Relaxed structures from a DFT study of Se on C's site in C (Fd-3m)

They can include metastable forms and reference structures, such as a clean host or a free molecule. Learned potentials proposed many of the starting structures, and made any amorphous part.

A periodic cell (C255Se), relaxed in HSE06:
256
Lattice="-7.0907 7.0907 7.0907 7.0907 -7.0907 7.0907 7.0907 7.0907 -7.0907" pbc="T T T"
C 7.086 5.324 -5.323
C 6.203 4.435 -4.433
C 4.438 6.212 -4.435
C 7.086 3.547 -3.546
C 3.557 3.554 -3.544
C 5.322 5.324 -3.547
C 3.562 7.109 -3.546
C 2.677 2.673 -2.656
C 6.201 2.659 -2.659
C 4.44 4.44 -2.658
C 7.972 4.432 -2.659
C 2.691 6.237 -2.659
C 6.205 6.208 -2.659
C 4.439 7.986 -2.659
C 2.661 9.752 -2.659
C 3.552 1.776 -1.772
C 5.32 3.547 -1.773
C 8.857 3.54 -1.774
C 1.812 3.579 -1.768
C 3.562 5.334 -1.77
C 7.09 5.318 -1.772
C 1.787 7.109 -1.77
C 5.322 7.095 -1.77
C 3.549 8.868 -1.77
C 1.772 10.636 -1.772
C 2.664 0.891 -0.885
C 6.198 0.885 -0.886
C 9.698 0.861 -0.861
C 0.936 2.685 -0.861
C 4.435 2.66 -0.886
C 7.969 2.655 -0.885
C 2.681 4.448 -0.881
C 6.205 4.43 -0.887
C 0.901 6.228 -0.881
C 4.44 6.21 -0.882
C 2.664 7.986 -0.882
C 3.545 0.002 0
C 7.08 -0.001 0.002
C 1.792 1.781 0.011
C 5.317 1.773 0.001
C 8.841 1.764 0.011
C 3.553 3.546 0.002
C 7.089 3.543 0
C 0.015 3.562 0.007
C 1.779 5.326 0.002
C 5.32 5.312 -0.001
C 0 7.1 0.002
C 3.546 7.093 0.007
C 1.765 8.866 -0.001
C 2.654 -0.881 0.884
C 6.202 -0.879 0.887
C 9.743 -0.892 0.892
C 0.882 0.892 0.876
C 4.431 0.888 0.887
C 7.965 0.887 0.894
C 11.519 0.884 0.874
C 2.668 2.658 0.894
C 6.203 2.657 0.887
C 9.752 2.654 0.876
C 0.89 4.437 0.892
C 4.432 4.424 0.887
C 7.979 4.427 0.884
C -0.889 6.215 0.894
C 2.656 6.203 0.89
C 6.204 6.187 0.882
C 0.878 7.978 0.887
C 4.431 7.978 0.895
C 2.641 9.75 0.882
C 0.88 11.526 0.884
C 3.54 -1.763 1.775
C 7.099 -1.754 1.77
C 10.642 -1.771 1.774
C 1.766 0.003 1.768
C 5.317 0.005 1.774
C 8.864 0.008 1.774
C 12.408 0.003 1.764
C -0.004 1.772 1.764
C 3.547 1.772 1.777
C 7.086 1.773 1.777
C 10.638 1.773 1.764
C 1.77 3.538 1.774
C 5.317 3.54 1.774
C 8.868 3.542 1.768
C -0.009 5.316 1.774
C 3.535 5.299 1.77
C 7.094 5.308 1.775
C -1.774 7.094 1.777
C 1.753 7.081 1.77
C 5.313 7.064 1.768
C -0.007 8.863 1.774
C 3.518 8.859 1.768
C -1.773 10.633 1.777
C 1.761 10.641 1.775
C 2.636 -2.637 2.664
C 6.229 -2.624 2.662
C 9.768 -2.644 2.661
C 0.878 -0.879 2.656
C 4.432 -0.877 2.66
C 7.991 -0.867 2.661
C -0.889 0.888 2.653
C 2.655 0.887 2.657
C 6.204 0.891 2.662
C 9.756 0.894 2.656
C 0.878 2.652 2.656
C 4.43 2.654 2.662
C 7.979 2.659 2.657
C -0.895 4.425 2.656
C 2.643 4.412 2.661
C 6.202 4.422 2.66
C 0.866 6.189 2.661
C 4.405 6.169 2.662
C -0.892 7.977 2.662
C 2.622 7.951 2.662
C 0.876 9.749 2.66
C -2.655 9.75 2.662
C 7.208 -3.426 3.547
C 1.76 -1.761 3.545
C 5.329 -1.753 3.545
C 8.915 -1.72 3.547
C -0.005 0.004 3.543
C 3.543 0.003 3.545
C 7.098 0.013 3.547
C -1.774 1.773 3.543
C 1.766 1.768 3.544
C 5.317 1.773 3.548
C 8.868 1.778 3.544
C -3.543 3.542 3.543
C -0.019 3.528 3.545
C 3.536 3.533 3.547
C 7.091 3.542 3.545
C -1.779 5.312 3.544
C 1.719 5.265 3.547
C 5.304 5.298 3.545
C 3.425 6.972 3.547
C -3.543 7.089 3.545
C -0.014 7.082 3.547
C -1.774 8.863 3.548
C 1.752 8.851 3.545
C 3.515 -3.516 3.55
C 4.45 -2.64 4.43
C 8.063 -2.572 4.427
C 2.657 -0.883 4.431
C 6.217 -0.868 4.435
C 0.882 0.884 4.432
C 4.43 0.888 4.432
C 7.984 0.896 4.433
C 2.65 2.649 4.433
C -0.896 2.651 4.431
C 6.204 2.657 4.432
C -2.662 4.428 4.432
C 0.852 4.399 4.432
C 4.417 4.413 4.435
C 7.977 4.428 4.431
C 2.57 6.117 4.427
C -4.429 6.204 4.431
C -0.897 6.196 4.433
C 6.184 6.185 4.43
C -2.658 7.977 4.432
C 0.866 7.964 4.435
C 2.639 9.73 4.43
C 6.491 -4.144 4.545
C 4.143 7.689 4.545
C 7.163 -5.251 5.339
C 5.384 -3.472 5.339
C 3.55 -1.768 5.317
C 7.123 -1.732 5.323
C 1.771 0 5.319
C 5.32 0.008 5.319
C -0.006 1.768 5.321
C 3.543 1.769 5.318
C 7.091 1.776 5.318
C -1.779 3.541 5.321
C 1.755 3.528 5.321
C 5.314 3.538 5.319
C -3.547 5.318 5.319
C -0.019 5.302 5.321
C 3.511 5.277 5.323
C 7.084 5.313 5.317
C 5.25 7.018 5.339
C -5.314 7.096 5.317
C -1.777 7.089 5.318
C 1.731 7.058 5.323
C 3.471 8.797 5.339
C -0.009 8.86 5.319
C 4.452 -4.453 6.163
C 2.663 -2.664 6.196
C 6.229 -2.608 6.23
C 0.887 -0.889 6.205
C 4.435 -0.88 6.206
C -0.886 0.885 6.209
C 2.66 0.885 6.204
C 6.204 0.891 6.205
C 0.879 2.65 6.209
C -2.661 2.66 6.209
C 4.429 2.654 6.205
C 7.974 2.661 6.204
C -4.435 4.434 6.205
C -0.897 4.426 6.209
C 2.642 4.409 6.209
C 6.199 4.425 6.206
C -2.662 6.207 6.204
C 0.862 6.189 6.209
C 4.405 6.154 6.23
C 5.317 -5.318 7.069
C 3.553 -3.554 7.067
C 1.775 -1.776 7.088
C 5.325 -1.752 7.102
C 0.001 -0.003 7.093
C 3.546 0.001 7.091
C -1.774 1.773 7.098
C 1.778 1.77 7.089
C 5.317 1.773 7.091
C -3.549 3.548 7.093
C -0.004 3.543 7.097
C 3.543 3.536 7.093
C 7.087 3.545 7.091
C -5.323 5.322 7.088
C -1.777 5.325 7.09
C 1.764 5.31 7.093
C 5.309 5.297 7.102
C 3.528 7.075 7.098
C 6.206 -4.429 7.965
C 4.436 -2.662 7.966
C 2.663 -0.89 7.975
C 0.902 0.886 7.973
C 4.432 0.887 7.978
C -0.888 2.659 7.986
C 2.665 2.658 7.978
C 6.201 2.659 7.978
C -2.661 4.449 7.973
C 0.887 4.434 7.981
C 4.431 4.421 7.984
C 6.198 6.207 7.966
C 5.316 -3.548 8.854
C 3.548 -1.778 8.858
C 1.781 -0.004 8.866
C 0.025 1.777 8.858
C 3.549 1.773 8.865
C -1.77 3.572 8.858
C 1.79 3.555 8.861
C 4.432 -4.433 9.743
C 2.665 -2.666 9.747
C 4.431 -0.89 9.748
C -0.796 0.795 9.682
C -2.752 2.751 9.682
C 0.907 -0.908 9.755
C 2.667 0.888 9.75
C 0.92 2.685 9.753
C 1.783 -1.784 10.636
C 0.028 -0.029 10.641
C 1.791 1.785 10.635
Se -1.774 1.773 10.856
C 0.904 0.906 11.521
C 0.88 -0.881 13.287
C -0.909 0.908 13.254
C -0.01 0.009 14.158

A periodic cell (C255Se, charge +2), relaxed in DD-r2SCAN (17.3% exact exchange):
256
Lattice="-7.0916 7.0916 7.0916 7.0916 -7.0916 7.0916 7.0916 7.0916 -7.0916" pbc="T T T"
C 6.202 6.203 -6.199
C 7.087 5.32 -5.317
C 5.317 7.091 -5.314
C 6.202 4.432 -4.432
C 4.432 6.205 -4.43
C 3.549 3.547 -3.545
C 7.086 3.547 -3.546
C 5.318 5.319 -3.545
C 3.548 7.095 -3.545
C 2.667 2.662 -2.656
C 9.731 2.66 -2.659
C 4.433 4.432 -2.659
C 7.972 4.434 -2.661
C 2.666 6.212 -2.659
C 6.204 6.205 -2.661
C 4.432 7.979 -2.661
C 3.549 1.773 -1.772
C 7.086 1.773 -1.772
C 5.318 3.543 -1.776
C 8.856 3.549 -1.769
C 1.787 3.552 -1.766
C 3.548 5.32 -1.774
C 7.089 5.317 -1.776
C 1.773 7.095 -1.774
C 5.318 7.091 -1.777
C 3.544 8.865 -1.777
C 10.591 1.77 -1.727
C 2.664 0.889 -0.884
C 6.202 0.887 -0.886
C 9.721 0.879 -0.857
C 0.915 2.666 -0.857
C 4.433 2.659 -0.886
C 7.972 2.657 -0.884
C 2.666 4.436 -0.882
C 6.204 4.425 -0.893
C 0.889 6.213 -0.882
C 4.434 6.203 -0.891
C 2.656 7.98 -0.891
C 0.002 -0.003 0.008
C 3.546 0.003 -0.001
C 7.087 0.001 0.002
C 10.63 -0.006 0.016
C 1.786 1.774 0.014
C 5.318 1.773 0
C 8.849 1.772 0.014
C 3.548 3.544 0.002
C 7.089 3.542 -0.001
C 0.005 3.552 0.016
C 1.774 5.32 0.002
C 5.318 5.305 -0.014
C -0.002 7.095 0.002
C 3.542 7.088 -0.007
C 1.758 8.865 -0.014
C 2.654 -0.879 0.883
C 6.202 -0.881 0.885
C 9.746 -0.891 0.895
C 0.887 0.889 0.892
C 4.432 0.889 0.887
C 7.97 0.886 0.894
C 11.52 0.884 0.896
C -0.885 2.662 0.896
C 2.666 2.66 0.894
C 6.204 2.657 0.887
C 9.748 2.657 0.892
C 0.889 4.436 0.895
C 4.434 4.427 0.885
C 7.981 4.424 0.883
C -0.887 6.212 0.894
C 2.658 6.205 0.887
C 6.211 6.176 0.858
C 0.88 7.98 0.885
C 4.431 7.978 0.868
C 2.629 9.758 0.858
C 0.877 11.528 0.883
C 5.321 7.046 1.728
C 3.5 8.868 1.728
C 3.538 -1.758 1.767
C 7.094 -1.765 1.77
C 10.638 -1.775 1.777
C 1.77 0.003 1.775
C 5.317 0.004 1.773
C 8.862 0.001 1.777
C 0 1.773 1.778
C 3.548 1.773 1.776
C 7.088 1.772 1.776
C 10.636 1.772 1.778
C -1.774 3.547 1.778
C 1.773 3.544 1.777
C 5.318 3.541 1.773
C 8.865 3.542 1.775
C -0.002 5.32 1.777
C 3.542 5.311 1.77
C 7.097 5.303 1.767
C -1.774 7.095 1.776
C 1.764 7.088 1.77
C -0.005 8.865 1.773
C -1.774 10.634 1.776
C 1.757 10.644 1.767
C 9.755 -2.657 2.662
C 2.629 -2.63 2.653
C 6.204 -2.641 2.659
C 0.878 -0.879 2.659
C 4.429 -0.878 2.657
C 7.979 -0.881 2.662
C -0.889 0.887 2.662
C 2.658 0.889 2.66
C 6.203 0.888 2.661
C 9.75 0.887 2.662
C -2.659 2.658 2.662
C 0.885 2.659 2.662
C 4.432 2.657 2.661
C 7.977 2.657 2.66
C -0.888 4.432 2.662
C 2.656 4.427 2.662
C 6.207 4.423 2.657
C -2.658 6.205 2.66
C 0.88 6.203 2.662
C 4.431 6.186 2.659
C -0.89 7.979 2.661
C 2.64 7.978 2.659
C -2.658 9.75 2.661
C 0.877 9.754 2.657
C 3.5 -3.501 3.543
C 7.136 -3.501 3.549
C 1.758 -1.759 3.545
C 5.318 -1.759 3.546
C 8.878 -1.759 3.547
C -0.004 0.003 3.546
C 3.544 0.004 3.546
C 7.091 0.004 3.547
C -1.774 1.773 3.546
C 1.772 1.773 3.546
C 5.318 1.773 3.546
C 8.863 1.773 3.546
C -3.544 3.543 3.546
C -0.004 3.543 3.547
C 3.544 3.541 3.547
C 7.091 3.541 3.546
C -1.774 5.319 3.546
C 1.758 5.305 3.547
C 5.318 5.305 3.546
C 3.5 7.046 3.549
C -3.543 7.091 3.546
C -0.005 7.091 3.547
C -1.774 8.864 3.546
C 1.758 8.864 3.546
C 4.431 -2.641 4.433
C 8.006 -2.63 4.44
C 2.656 -0.881 4.43
C 6.207 -0.878 4.435
C 0.885 0.887 4.43
C 4.432 0.888 4.432
C 7.977 0.889 4.432
C -0.889 2.658 4.431
C 2.658 2.657 4.432
C 6.203 2.657 4.432
C 9.75 2.659 4.43
C -2.66 4.432 4.43
C 0.878 4.425 4.433
C 4.429 4.423 4.435
C 7.979 4.427 4.43
C -4.428 6.203 4.43
C -0.89 6.205 4.432
C 2.629 6.176 4.44
C 6.204 6.186 4.433
C -2.658 7.979 4.432
C 0.877 7.975 4.435
C -0.89 9.75 4.432
C 6.338 -4.298 4.567
C 4.297 7.844 4.567
C 3.542 -1.765 5.322
C 7.097 -1.758 5.325
C 1.773 0.001 5.316
C 5.318 0.004 5.32
C 0 1.773 5.315
C 3.548 1.772 5.316
C 7.088 1.773 5.316
C -1.774 3.547 5.315
C 1.77 3.542 5.318
C 5.317 3.541 5.32
C 8.862 3.544 5.316
C -3.546 5.32 5.316
C -0.005 5.317 5.318
C 3.538 5.303 5.325
C 7.094 5.311 5.322
C -5.312 7.088 5.322
C -1.774 7.095 5.316
C 1.757 7.085 5.325
C 7.136 -5.316 5.364
C 5.321 -3.501 5.364
C 5.314 7.046 5.364
C 6.204 -6.206 6.224
C 4.431 -4.432 6.224
C 2.658 -2.659 6.206
C 6.211 -2.63 6.235
C 0.889 -0.891 6.198
C 4.434 -0.881 6.208
C -0.885 0.884 6.197
C 2.666 0.886 6.198
C 6.204 0.889 6.206
C -2.663 2.662 6.197
C 0.888 2.657 6.2
C 4.432 2.657 6.206
C 7.97 2.66 6.198
C -4.437 4.436 6.198
C -0.89 4.434 6.2
C 2.654 4.424 6.21
C 6.202 4.427 6.208
C -6.206 6.205 6.206
C -2.661 6.212 6.198
C 0.877 6.201 6.21
C 4.424 6.176 6.235
C 5.318 -5.319 7.106
C 3.542 -3.543 7.1
C 1.774 -1.775 7.09
C 5.318 -1.759 7.106
C 0.005 -0.006 7.077
C 3.548 0.001 7.09
C -1.774 1.773 7.078
C 1.786 1.772 7.078
C 5.318 1.773 7.092
C 0.002 3.549 7.084
C 3.546 3.542 7.094
C 7.087 3.544 7.09
C -3.553 3.552 7.077
C -5.322 5.32 7.09
C -1.775 5.333 7.078
C 1.77 5.317 7.094
C 5.317 5.305 7.106
C 0.915 0.88 7.949
C -2.667 4.461 7.949
C 4.434 -2.657 7.984
C 2.666 -0.891 7.974
C 4.433 0.887 7.978
C -0.887 2.66 7.96
C 2.664 2.657 7.976
C 6.202 2.659 7.978
C 0.885 4.432 7.978
C 4.431 4.425 7.986
C 0.044 1.77 8.82
C -1.777 3.591 8.82
C 3.548 -1.775 8.866
C 1.787 -0.006 8.859
C 3.549 1.773 8.864
C 1.779 3.549 8.862
C -0.753 0.752 9.617
C -2.795 2.794 9.617
C 0.915 -0.916 9.745
C 2.667 0.884 9.749
C 2.666 -2.667 9.751
C 0.904 2.66 9.751
C 1.786 -1.787 10.637
C 0.044 -0.045 10.635
Se -1.774 1.773 10.638
C 1.785 1.773 10.638
C 0.904 0.886 11.525

A periodic cell (C255Se, charge +1, net moment 1 μB), relaxed in DD-r2SCAN (17.3% exact exchange):
256
Lattice="-7.0916 7.0916 7.0916 7.0916 -7.0916 7.0916 7.0916 7.0916 -7.0916" pbc="T T T"
C 7.089 5.32 -5.319
C 5.318 7.091 -5.316
C 6.203 4.432 -4.433
C 4.433 6.206 -4.431
C 3.549 3.547 -3.546
C 7.088 3.546 -3.547
C 5.319 5.319 -3.547
C 3.55 7.097 -3.545
C 2.666 2.664 -2.657
C 9.731 2.656 -2.654
C 4.434 4.432 -2.661
C 7.974 4.432 -2.662
C 2.67 6.217 -2.659
C 6.205 6.204 -2.663
C 4.434 7.98 -2.661
C 3.547 1.773 -1.773
C 7.085 1.771 -1.772
C 5.319 3.541 -1.778
C 8.856 3.547 -1.77
C 1.791 3.558 -1.765
C 3.551 5.322 -1.775
C 7.091 5.315 -1.78
C 1.776 7.098 -1.773
C 5.32 7.091 -1.778
C 3.545 8.866 -1.776
C 10.571 1.762 -1.723
C 2.66 0.889 -0.886
C 6.201 0.886 -0.885
C 0.92 2.673 -0.852
C 4.433 2.658 -0.887
C 7.97 2.656 -0.883
C 2.669 4.439 -0.882
C 6.205 4.421 -0.898
C 0.892 6.218 -0.88
C 4.436 6.202 -0.893
C 2.659 7.981 -0.89
C 9.709 0.881 -0.846
C 3.545 0.002 -0.001
C 7.084 0 0.004
C 10.625 -0.008 0.019
C 1.787 1.777 0.015
C 5.317 1.772 0
C 8.843 1.77 0.021
C 3.549 3.545 0.002
C 7.089 3.54 -0.003
C 0.007 3.558 0.019
C 1.775 5.323 0.003
C 5.321 5.298 -0.021
C -0.001 7.098 0.004
C 3.544 7.089 -0.007
C 1.765 8.866 -0.007
C 6.21 6.165 0.846
C 2.656 -0.882 0.884
C 6.201 -0.883 0.887
C 9.744 -0.891 0.897
C 13.293 -0.887 0.888
C 0.886 0.889 0.888
C 4.431 0.888 0.887
C 7.965 0.886 0.898
C 11.519 0.885 0.894
C -0.885 2.664 0.894
C 2.667 2.659 0.895
C 6.203 2.657 0.887
C 9.747 2.657 0.893
C 0.89 4.439 0.897
C 4.434 4.426 0.883
C 7.982 4.422 0.88
C -0.887 6.217 0.898
C 2.659 6.206 0.887
C 0.882 7.981 0.887
C 4.435 7.973 0.868
C 2.643 9.752 0.871
C 0.882 11.527 0.884
C 5.329 7.042 1.707
C 3.521 8.861 1.749
C 3.543 -1.766 1.771
C 7.093 -1.765 1.772
C 10.638 -1.775 1.777
C 1.771 0.002 1.773
C 5.317 0.003 1.773
C 8.86 0.002 1.779
C 0 1.773 1.775
C 3.549 1.773 1.777
C 7.085 1.772 1.778
C 10.635 1.773 1.777
C -1.773 3.547 1.777
C 1.774 3.545 1.777
C 5.318 3.542 1.772
C 8.866 3.542 1.774
C -0.003 5.322 1.779
C 3.542 5.313 1.77
C 7.099 5.3 1.761
C -1.773 7.097 1.778
C 1.765 7.089 1.772
C -0.004 8.866 1.773
C -1.774 10.634 1.777
C 1.765 10.64 1.771
C 9.756 -2.656 2.662
C 2.643 -2.643 2.659
C 6.21 -2.64 2.662
C 0.882 -0.883 2.658
C 4.43 -0.88 2.658
C 7.98 -0.879 2.663
C -0.887 0.887 2.66
C 2.659 0.888 2.659
C 6.202 0.889 2.662
C 9.75 0.888 2.662
C -2.659 2.658 2.661
C 0.885 2.658 2.661
C 4.433 2.658 2.661
C 7.977 2.658 2.661
C -0.889 4.432 2.662
C 2.655 4.426 2.662
C 6.206 4.425 2.655
C -2.659 6.206 2.661
C 0.879 6.202 2.663
C 4.429 6.189 2.657
C -0.889 7.98 2.662
C 2.64 7.973 2.662
C -2.658 9.75 2.661
C 0.879 9.752 2.658
C 3.521 -3.522 3.549
C 1.765 -1.765 3.545
C 5.32 -1.76 3.548
C 8.884 -1.752 3.549
C -0.002 0.001 3.544
C 3.545 0.003 3.545
C 7.092 0.006 3.548
C -1.773 1.772 3.546
C 1.772 1.772 3.545
C 5.319 1.773 3.547
C 8.864 1.774 3.547
C -3.543 3.542 3.546
C -0.006 3.541 3.547
C 3.544 3.542 3.546
C 7.091 3.544 3.546
C -1.775 5.319 3.547
C 1.751 5.298 3.549
C 5.314 5.308 3.542
C -3.544 7.091 3.546
C -0.006 7.09 3.548
C -1.774 8.864 3.547
C 1.759 8.863 3.548
C 7.141 -3.48 3.557
C 3.479 7.042 3.557
C 4.435 -2.64 4.437
C 8.017 -2.618 4.438
C 2.659 -0.883 4.429
C 6.209 -0.876 4.437
C 0.887 0.886 4.429
C 4.434 0.889 4.43
C 7.979 0.89 4.433
C -0.889 2.657 4.43
C 2.659 2.657 4.431
C 6.204 2.659 4.432
C 9.75 2.66 4.431
C -2.661 4.432 4.431
C 0.874 4.421 4.433
C 4.427 4.425 4.434
C 7.978 4.431 4.429
C -0.891 6.204 4.433
C 2.618 6.165 4.438
C 6.194 6.199 4.422
C -2.66 7.978 4.432
C 0.875 7.974 4.437
C -0.889 9.748 4.43
C 6.353 -4.222 4.581
C 4.222 7.83 4.581
C 3.544 -1.765 5.321
C 7.101 -1.751 5.329
C 1.776 0 5.312
C 5.32 0.006 5.32
C 0.001 1.771 5.313
C 3.55 1.772 5.313
C 7.09 1.775 5.318
C -1.775 3.546 5.316
C 1.769 3.54 5.317
C 5.318 3.544 5.319
C 8.862 3.546 5.317
C -3.547 5.32 5.317
C -0.007 5.315 5.319
C 3.533 5.3 5.327
C 7.088 5.32 5.316
C -1.776 7.093 5.318
C 1.75 7.081 5.329
C 7.133 -5.285 5.361
C 5.329 -3.48 5.369
C 5.284 7.049 5.361
C 6.194 -6.194 6.212
C 4.429 -4.43 6.221
C 2.659 -2.66 6.204
C 6.21 -2.618 6.245
C 0.892 -0.892 6.193
C 4.435 -0.879 6.208
C -0.883 0.882 6.195
C 2.67 0.886 6.193
C 6.205 0.89 6.206
C -2.661 2.661 6.199
C 0.889 2.656 6.198
C 4.433 2.658 6.205
C 7.974 2.661 6.202
C -4.436 4.435 6.201
C -0.89 4.432 6.202
C 2.652 4.422 6.21
C 6.202 4.431 6.206
C -2.661 6.209 6.202
C 0.873 6.199 6.211
C 4.418 6.171 6.24
C 7.088 -7.088 7.091
C 5.314 -5.315 7.102
C 3.542 -3.543 7.098
C 1.775 -1.776 7.088
C 5.321 -1.752 7.112
C 0.01 -0.01 7.07
C 3.551 0.002 7.088
C -1.772 1.771 7.079
C 1.793 1.77 7.071
C 5.319 1.774 7.092
C -3.549 3.548 7.085
C 0.002 3.547 7.084
C 3.546 3.542 7.094
C 7.089 3.546 7.09
C -5.322 5.322 7.089
C -1.775 5.326 7.084
C 1.768 5.316 7.095
C 5.314 5.304 7.107
C 0.926 0.881 7.937
C 4.434 -2.656 7.984
C 2.669 -0.891 7.972
C 4.434 0.888 7.978
C -0.882 2.657 7.959
C 2.665 2.657 7.975
C 6.203 2.66 7.978
C -2.661 4.448 7.962
C 0.885 4.432 7.979
C 4.432 4.424 7.987
C 0.049 1.762 8.799
C -1.77 3.57 8.841
C 3.549 -1.775 8.866
C 1.791 -0.008 8.853
C 3.549 1.773 8.863
C 1.778 3.549 8.862
C -0.739 0.738 9.541
C 0.92 -0.921 9.738
C 2.666 0.885 9.747
C -2.745 2.745 9.666
C 0.902 2.662 9.749
C 2.667 -2.668 9.751
C 1.787 -1.788 10.634
C 0.042 -0.042 10.604
C 1.783 1.777 10.634
Se -1.683 1.683 10.728
C 2.66 -0.887 11.521
C 0.892 0.897 11.513
C 1.771 0.003 12.407
C 0.881 -0.882 13.292
